Relaxed structures: Pmc21 ScAlN2(100) [wurtzite (11-20)] on I41/amd LuVO4(110)

2 cells of ScAlN2(100) on 2 of LuVO4(110), with [010] along [001]; the film is strained by +4.7% and −0.5% in the plane and −1.7% along its normal. The learned potential PET-MAD placed the film on the substrate, for up to three pairs of terminations. DFT then relaxed up to 6 Å on each side of the interface, with the rest of the substrate held and the rest of the film rigid, and the same atoms of each slab alone.

The interface (24 Al, 16 Lu, 48 N, 64 O, 24 Sc and 16 V atoms), relaxed in r2SCAN+rVV10:
192
Lattice="3.3047 5.2397 0 -8.3078 5.2397 0 0 0 51.84" pbc="T T F"
O -1.312 1.158 6.701
O -1.18 4.079 6.696
O -3.814 6.398 6.701
O -3.682 9.319 6.696
V -1.25 2.621 7.553
V -3.752 7.861 7.553
Lu -5.406 5.241 7.81
Lu 0.4 5.241 7.81
O -2.674 2.278 8.518
O 0.166 2.966 8.527
O -5.176 7.518 8.518
O -2.335 8.206 8.527
O -3.885 4.825 9.277
O 1.921 4.825 9.277
O -6.927 5.659 9.271
O -1.12 5.659 9.271
Lu -4.154 2.621 10.126
Lu 1.653 2.621 10.126
V -8.306 5.239 10.183
V -2.5 5.239 10.183
O -0.198 1.403 11.105
O -2.297 3.83 11.097
O -2.699 6.643 11.105
O -4.799 9.069 11.097
O -5.201 3.83 11.723
O 0.605 3.83 11.723
O -5.606 6.646 11.719
O 0.2 6.646 11.719
Lu -1.251 2.62 12.652
V -5.405 5.24 12.652
V 0.402 5.24 12.652
Lu -3.752 7.86 12.652
O -6.772 4.808 13.579
O -0.966 4.808 13.579
O -4.037 5.672 13.579
O 1.769 5.672 13.579
O 0.285 2.188 14.182
O -2.786 3.052 14.182
O -2.217 7.427 14.182
O -5.288 8.292 14.182
Lu 0 0 15.108
V -4.154 2.62 15.108
V 1.652 2.62 15.108
Lu -2.502 5.24 15.108
O -4.353 4.04 16.034
O 1.453 4.04 16.034
O -6.456 6.439 16.034
O -0.65 6.439 16.034
O -1.052 1.2 16.637
O -1.45 4.04 16.637
O -3.553 6.439 16.637
O -3.951 9.28 16.637
V -1.251 2.62 17.563
Lu -5.405 5.24 17.563
Lu 0.402 5.24 17.563
V -3.752 7.86 17.563
O -2.618 2.188 18.489
O 0.117 3.052 18.489
O -5.12 7.427 18.489
O -2.385 8.292 18.489
O -3.869 4.808 19.093
O 1.937 4.808 19.093
O -6.94 5.672 19.093
O -1.134 5.672 19.093
V 0 0 20.019
Lu -4.154 2.62 20.019
Lu 1.652 2.62 20.019
V -2.502 5.24 20.019
O -0.145 1.447 20.903
O -2.318 3.777 20.89
O -2.69 6.69 20.914
O -4.859 9.036 20.913
O -5.188 3.881 21.55
O 0.596 3.89 21.614
O -5.603 6.588 21.622
O 0.157 6.611 21.59
Lu -1.235 2.471 22.407
Lu -3.775 7.996 22.413
V -5.245 5.229 22.612
V 0.246 5.242 22.622
O -1.215 4.392 23.264
O -3.827 6.081 23.323
O -6.712 4.804 23.418
O 1.753 5.643 23.372
O 0.33 2.117 23.998
O -5.349 8.363 23.989
O -4.323 3.848 24.059
O -0.563 6.47 24.197
Lu -2.481 5.229 24.738
Lu -5.003 10.448 24.905
V 1.637 2.645 24.959
V -4.112 2.602 25.178
O -2.409 3.275 25.634
O -2.513 7.208 25.62
O 1.381 4.151 25.805
O -6.317 6.443 25.829
N -4.24 9.201 26.948
N -0.476 1.244 27.006
N -4.497 3.869 27.04
N -0.172 6.442 27.071
Al -2.763 8.122 27.148
Al 1.335 5.392 27.216
Al -2.894 2.94 27.359
Al -7.125 5.697 27.35
Sc -0.186 2.591 28.61
Sc -4.356 5.216 28.595
Sc -5.263 8.379 28.59
N 1.199 4.289 28.747
Sc -1.188 5.75 28.668
N -3.009 6.967 28.677
N -2.016 3.722 28.776
N -6.198 6.378 28.781
N -0.461 1.398 30.301
N -4.61 4.02 30.292
Al 1.406 5.386 30.326
N -0.145 6.51 30.306
Al -2.756 8.021 30.315
N -4.301 9.133 30.285
Al -2.943 3.094 30.36
Al -7.1 5.722 30.36
Sc -0.211 2.632 31.942
N -2.077 3.748 31.943
N 1.193 4.345 31.942
Sc -4.365 5.252 31.942
Sc -1.14 5.76 31.943
N -6.231 6.367 31.943
N -2.961 6.965 31.942
Sc -5.294 8.38 31.943
N -0.45 1.389 33.576
Al -2.933 3.105 33.576
N -4.604 4.009 33.576
Al 1.412 5.397 33.577
Al -7.087 5.725 33.576
N -0.128 6.517 33.575
Al -2.742 8.017 33.577
N -4.282 9.137 33.575
Sc -0.211 2.632 35.209
N -2.077 3.748 35.209
N 1.193 4.345 35.209
Sc -4.365 5.252 35.209
Sc -1.14 5.76 35.21
N -6.231 6.367 35.209
N -2.961 6.965 35.209
Sc -5.294 8.38 35.21
N -0.45 1.389 36.843
Al -2.933 3.105 36.843
N -4.604 4.009 36.843
Al 1.412 5.397 36.843
Al -7.087 5.725 36.843
N -0.128 6.517 36.842
Al -2.742 8.017 36.843
N -4.282 9.137 36.842
Sc -0.211 2.632 38.475
N -2.077 3.748 38.476
N 1.193 4.345 38.476
Sc -4.365 5.252 38.475
Sc -1.14 5.76 38.476
N -6.231 6.367 38.476
N -2.961 6.965 38.476
Sc -5.294 8.38 38.476
N -0.45 1.389 40.11
Al -2.933 3.105 40.11
N -4.604 4.009 40.11
Al 1.412 5.397 40.11
Al -7.087 5.725 40.11
N -0.128 6.517 40.109
Al -2.742 8.017 40.11
N -4.282 9.137 40.109
Sc -0.199 2.627 41.743
N -2.067 3.744 41.712
N 1.211 4.338 41.712
Sc -4.353 5.247 41.743
Sc -1.131 5.753 41.746
N -6.221 6.364 41.712
N -2.943 6.958 41.712
Sc -5.285 8.373 41.746
N -0.433 1.384 43.425
Al -2.887 3.111 43.377
N -4.587 4.004 43.425
Al 1.43 5.349 43.378
Al -7.041 5.731 43.377
N -0.107 6.498 43.425
Al -2.724 7.969 43.378
N -4.261 9.118 43.425
N -1.924 3.823 44.858
N 1.204 4.174 44.86
N -6.078 6.443 44.858
N -2.95 6.794 44.86
Sc -0.165 2.676 45.013
Sc -4.319 5.296 45.013
Sc -1.157 5.702 45.014
Sc -5.31 8.322 45.014

The strained slab of Pmc21 ScAlN2(100) [wurtzite (11-20)] alone (24 Al, 48 N and 24 Sc atoms), relaxed in r2SCAN+rVV10:
96
Lattice="3.3047 5.2397 0 -8.3078 5.2397 0 0 0 32" pbc="T T F"
N -0.397 1.363 7.031
N -4.551 3.983 7.031
N -0.104 6.431 7.031
N -4.258 9.05 7.031
Al -3.127 2.937 7.314
Al -7.281 5.557 7.314
Al 1.454 5.596 7.313
Al -2.7 8.216 7.313
Sc -0.187 2.63 8.58
Sc -4.341 5.249 8.58
Sc -1.157 5.695 8.58
Sc -5.311 8.315 8.58
N -2.071 3.698 8.666
N 1.221 4.315 8.666
N -6.225 6.318 8.666
N -2.933 6.935 8.666
N -0.459 1.382 10.259
Al -2.95 3.069 10.3
N -4.613 4.001 10.259
Al 1.41 5.379 10.3
Al -7.104 5.689 10.3
N -0.148 6.478 10.259
Al -2.744 7.999 10.3
N -4.302 9.098 10.259
Sc -0.215 2.604 11.898
N -2.08 3.719 11.899
N 1.19 4.317 11.898
Sc -4.368 5.224 11.898
Sc -1.144 5.731 11.899
N -6.234 6.339 11.899
N -2.964 6.937 11.898
Sc -5.298 8.351 11.899
N -0.454 1.36 13.532
Al -2.936 3.077 13.532
N -4.607 3.98 13.532
Al 1.409 5.368 13.532
Al -7.09 5.697 13.532
N -0.132 6.488 13.531
Al -2.745 7.988 13.532
N -4.286 9.108 13.531
Sc -0.215 2.604 15.165
N -2.08 3.719 15.165
N 1.19 4.317 15.165
Sc -4.368 5.224 15.165
Sc -1.144 5.731 15.165
N -6.234 6.339 15.165
N -2.964 6.937 15.165
Sc -5.298 8.351 15.165
N -0.454 1.36 16.799
Al -2.936 3.077 16.799
N -4.607 3.98 16.799
Al 1.409 5.368 16.799
Al -7.09 5.697 16.799
N -0.132 6.488 16.798
Al -2.745 7.988 16.799
N -4.286 9.108 16.798
Sc -0.215 2.604 18.431
N -2.08 3.719 18.432
N 1.19 4.317 18.432
Sc -4.368 5.224 18.431
Sc -1.144 5.731 18.432
N -6.234 6.339 18.432
N -2.964 6.937 18.432
Sc -5.298 8.351 18.432
N -0.454 1.36 20.066
Al -2.936 3.077 20.066
N -4.607 3.98 20.066
Al 1.409 5.368 20.066
Al -7.09 5.697 20.066
N -0.132 6.488 20.065
Al -2.745 7.988 20.066
N -4.286 9.108 20.065
Sc -0.202 2.598 21.699
N -2.07 3.716 21.668
N 1.207 4.31 21.667
Sc -4.356 5.218 21.699
Sc -1.134 5.725 21.702
N -6.224 6.335 21.668
N -2.946 6.93 21.667
Sc -5.288 8.345 21.702
Al -2.89 3.082 23.333
Al 1.427 5.321 23.334
Al -7.044 5.702 23.333
Al -2.727 7.94 23.334
N -0.436 1.356 23.381
N -4.59 3.976 23.381
N -0.111 6.469 23.381
N -4.264 9.089 23.381
N -1.927 3.795 24.814
N 1.2 4.145 24.816
N -6.081 6.415 24.814
N -2.953 6.765 24.816
Sc -0.168 2.648 24.968
Sc -4.322 5.268 24.968
Sc -1.16 5.674 24.969
Sc -5.314 8.294 24.969

The interface (24 Al, 16 Lu, 48 N, 64 O, 24 Sc and 16 V atoms), relaxed in r2SCAN+rVV10:
192
Lattice="3.3047 5.2397 0 -8.3078 5.2397 0 0 0 51.84" pbc="T T F"
O -1.312 1.158 6.596
O -1.18 4.079 6.591
O -3.814 6.398 6.596
O -3.682 9.319 6.591
V -1.25 2.621 7.448
V -3.752 7.861 7.448
Lu -5.406 5.241 7.705
Lu 0.4 5.241 7.705
O -2.674 2.278 8.413
O 0.166 2.966 8.422
O -5.176 7.518 8.413
O -2.335 8.206 8.422
O -3.885 4.825 9.172
O 1.921 4.825 9.172
O -6.927 5.659 9.166
O -1.12 5.659 9.166
Lu -4.154 2.621 10.021
Lu 1.653 2.621 10.021
V -8.306 5.239 10.078
V -2.5 5.239 10.078
O -0.198 1.403 11.001
O -2.297 3.83 10.992
O -2.699 6.643 11.001
O -4.799 9.069 10.992
O -5.201 3.83 11.618
O 0.605 3.83 11.618
O -5.606 6.646 11.613
O 0.2 6.646 11.613
Lu -1.251 2.62 12.547
V -5.405 5.24 12.547
V 0.402 5.24 12.547
Lu -3.752 7.86 12.547
O -6.772 4.808 13.473
O -0.966 4.808 13.473
O -4.037 5.672 13.473
O 1.769 5.672 13.473
O 0.285 2.188 14.077
O -2.786 3.052 14.077
O -2.217 7.427 14.077
O -5.288 8.292 14.077
Lu 0 0 15.003
V -4.154 2.62 15.003
V 1.652 2.62 15.003
Lu -2.502 5.24 15.003
O -4.353 4.04 15.929
O 1.453 4.04 15.929
O -6.456 6.439 15.929
O -0.65 6.439 15.929
O -1.052 1.2 16.532
O -1.45 4.04 16.532
O -3.553 6.439 16.532
O -3.951 9.28 16.532
V -1.251 2.62 17.458
Lu -5.405 5.24 17.458
Lu 0.402 5.24 17.458
V -3.752 7.86 17.458
O -2.618 2.188 18.384
O 0.117 3.052 18.384
O -5.12 7.427 18.384
O -2.385 8.292 18.384
O -3.869 4.808 18.988
O 1.937 4.808 18.988
O -6.94 5.672 18.988
O -1.134 5.672 18.988
V 0 0 19.914
Lu -4.154 2.62 19.914
Lu 1.652 2.62 19.914
V -2.502 5.24 19.914
O -0.228 1.423 20.847
O -2.693 6.67 20.817
O -2.325 3.817 20.852
O -4.771 9.083 20.86
O -5.188 3.812 21.439
O 0.582 3.834 21.444
O -5.692 6.645 21.407
O 0.119 6.674 21.511
V -5.377 5.27 22.3
Lu -1.334 2.548 22.414
V 0.305 5.212 22.377
Lu -3.54 7.868 22.486
O -3.955 5.745 23.087
O -1.074 4.662 23.25
O 1.696 5.644 23.267
O -6.609 4.812 23.386
O -5.225 8.403 23.767
O 0.234 2.081 23.926
O -2.232 7.336 24.18
O -2.69 2.809 24.372
Lu -2.675 5.136 24.649
V 1.656 2.799 24.661
Lu -8.235 5.248 24.674
V -0.809 7.748 25.34
O -4.624 4.2 25.497
O 1.489 4.28 25.495
O -1.183 5.851 25.855
O -6.24 6.989 25.865
N -4.688 10.28 27.005
N -3.552 2.502 27.133
Sc -6.09 3.98 27.102
Sc 1.447 6.281 27.14
Sc -6.049 8.632 27.417
Sc -1.641 6.22 27.758
N -3.415 7.378 27.784
N 0.761 4.747 28.123
N -0.933 1.897 28.742
Al -3.555 3.438 28.841
N -5.082 4.554 28.764
Al -7.751 5.97 28.785
N -2.121 4.591 28.938
Al -4.589 6.367 28.925
N -6.305 7.171 28.854
Al -0.469 3.681 29.06
Sc 1.219 6.044 30.238
N -0.656 7.355 30.246
Sc -2.945 8.747 30.273
N -4.778 9.98 30.307
Sc -6.177 8.257 30.582
N 0.281 4.125 30.733
Sc -2.053 5.675 30.657
N -3.895 6.788 30.656
N -1.215 1.521 32.087
Al -3.829 3.021 32.087
Al -0.715 3.349 32.087
N -5.369 4.141 32.087
N -2.386 4.253 32.087
Al -7.982 5.641 32.087
Al -4.869 5.969 32.087
N -6.54 6.873 32.087
N 0.141 3.992 33.721
Sc -2.147 5.496 33.72
Sc 1.077 6.004 33.721
N -4.013 6.612 33.721
N -0.743 7.209 33.72
Sc -6.301 8.116 33.72
Sc -3.076 8.624 33.721
N -4.897 9.829 33.72
N -1.215 1.521 35.353
Al -3.829 3.021 35.354
Al -0.715 3.349 35.354
N -5.369 4.141 35.353
N -2.386 4.253 35.354
Al -7.982 5.641 35.354
Al -4.869 5.969 35.354
N -6.54 6.873 35.354
N 0.141 3.992 36.987
Sc -2.147 5.496 36.986
Sc 1.077 6.004 36.987
N -4.013 6.612 36.987
N -0.743 7.209 36.987
Sc -6.301 8.116 36.986
Sc -3.076 8.624 36.987
N -4.897 9.829 36.987
N -1.215 1.521 38.62
Al -3.829 3.021 38.621
Al -0.715 3.349 38.621
N -5.369 4.141 38.62
N -2.386 4.253 38.621
Al -7.982 5.641 38.621
Al -4.869 5.969 38.621
N -6.54 6.873 38.621
N 0.141 3.992 40.254
Sc -2.147 5.496 40.253
Sc 1.077 6.004 40.254
N -4.013 6.612 40.254
N -0.743 7.209 40.254
Sc -6.301 8.116 40.253
Sc -3.076 8.624 40.254
N -4.897 9.829 40.254
Al -3.826 3.025 41.849
Al -0.722 3.342 41.849
Al -7.98 5.645 41.849
Al -4.876 5.962 41.849
N -1.223 1.51 41.901
N -5.377 4.13 41.901
N -2.388 4.267 41.901
N -6.542 6.887 41.901
N 0.149 3.973 43.486
N -4.005 6.593 43.486
N -0.713 7.207 43.486
N -4.866 9.827 43.486
Sc -2.126 5.521 43.569
Sc 1.064 5.974 43.572
Sc -6.28 8.141 43.569
Sc -3.09 8.594 43.572
Al 0.372 0.637 44.821
Al -0.912 3.206 44.82
Al -3.782 3.257 44.821
Al -5.066 5.826 44.82
N -1.186 1.463 45.122
N -5.34 4.083 45.122
N -2.329 4.255 45.121
N -6.482 6.875 45.121

The strained slab of Pmc21 ScAlN2(100) [wurtzite (11-20)] alone (24 Al, 48 N and 24 Sc atoms), relaxed in r2SCAN+rVV10:
96
Lattice="3.3047 5.2397 0 -8.3078 5.2397 0 0 0 32" pbc="T T F"
Sc -2.134 5.5 7.058
Sc 1.025 5.906 7.056
Sc -6.288 8.12 7.058
Sc -3.129 8.526 7.056
N 0.274 4.019 7.198
N -3.879 6.638 7.198
N -0.754 6.99 7.196
N -4.908 9.61 7.196
N -1.217 1.458 8.626
N -5.371 4.078 8.626
N -2.392 4.198 8.626
N -6.546 6.818 8.626
Al -3.837 2.939 8.678
Al -0.703 3.304 8.679
Al -7.991 5.559 8.678
Al -4.857 5.924 8.679
N 0.132 3.937 10.329
Sc -2.153 5.439 10.295
Sc 1.069 5.947 10.294
N -4.022 6.557 10.329
N -0.745 7.153 10.328
Sc -6.307 8.059 10.295
Sc -3.085 8.566 10.294
N -4.899 9.773 10.328
N -1.239 1.473 11.934
Al -3.852 2.973 11.935
Al -0.739 3.301 11.935
N -5.392 4.093 11.934
N -2.41 4.204 11.935
Al -8.006 5.593 11.935
Al -4.892 5.921 11.935
N -6.564 6.824 11.935
N 0.118 3.943 13.568
Sc -2.171 5.448 13.568
Sc 1.054 5.956 13.568
N -4.036 6.563 13.568
N -0.766 7.161 13.568
Sc -6.324 8.068 13.568
Sc -3.1 8.575 13.568
N -4.92 9.781 13.568
N -1.239 1.473 15.201
Al -3.852 2.973 15.202
Al -0.739 3.301 15.202
N -5.392 4.093 15.201
N -2.41 4.204 15.202
Al -8.006 5.593 15.202
Al -4.892 5.921 15.202
N -6.564 6.824 15.202
N 0.118 3.943 16.835
Sc -2.171 5.448 16.834
Sc 1.054 5.956 16.835
N -4.036 6.563 16.835
N -0.766 7.161 16.835
Sc -6.324 8.068 16.834
Sc -3.1 8.575 16.835
N -4.92 9.781 16.835
N -1.239 1.473 18.468
Al -3.852 2.973 18.469
Al -0.739 3.301 18.468
N -5.392 4.093 18.468
N -2.41 4.204 18.468
Al -8.006 5.593 18.469
Al -4.892 5.921 18.468
N -6.564 6.824 18.468
N 0.118 3.943 20.102
Sc -2.171 5.448 20.101
Sc 1.054 5.956 20.102
N -4.036 6.563 20.102
N -0.766 7.161 20.102
Sc -6.324 8.068 20.101
Sc -3.1 8.575 20.102
N -4.92 9.781 20.102
N -1.247 1.461 21.749
Al -3.849 2.977 21.697
Al -0.746 3.293 21.696
N -5.4 4.081 21.749
N -2.411 4.218 21.749
Al -8.003 5.597 21.697
Al -4.899 5.913 21.696
N -6.565 6.838 21.749
N 0.126 3.925 23.334
N -4.028 6.545 23.334
N -0.736 7.158 23.334
N -4.89 9.778 23.334
Sc -2.149 5.473 23.417
Sc 1.041 5.925 23.42
Sc -6.303 8.093 23.417
Sc -3.113 8.545 23.42
Al 0.349 0.588 24.669
Al -3.805 3.208 24.669
Al -0.935 3.158 24.668
Al -5.089 5.777 24.668
N -1.209 1.414 24.97
N -5.363 4.034 24.97
N -2.352 4.206 24.969
N -6.506 6.826 24.969
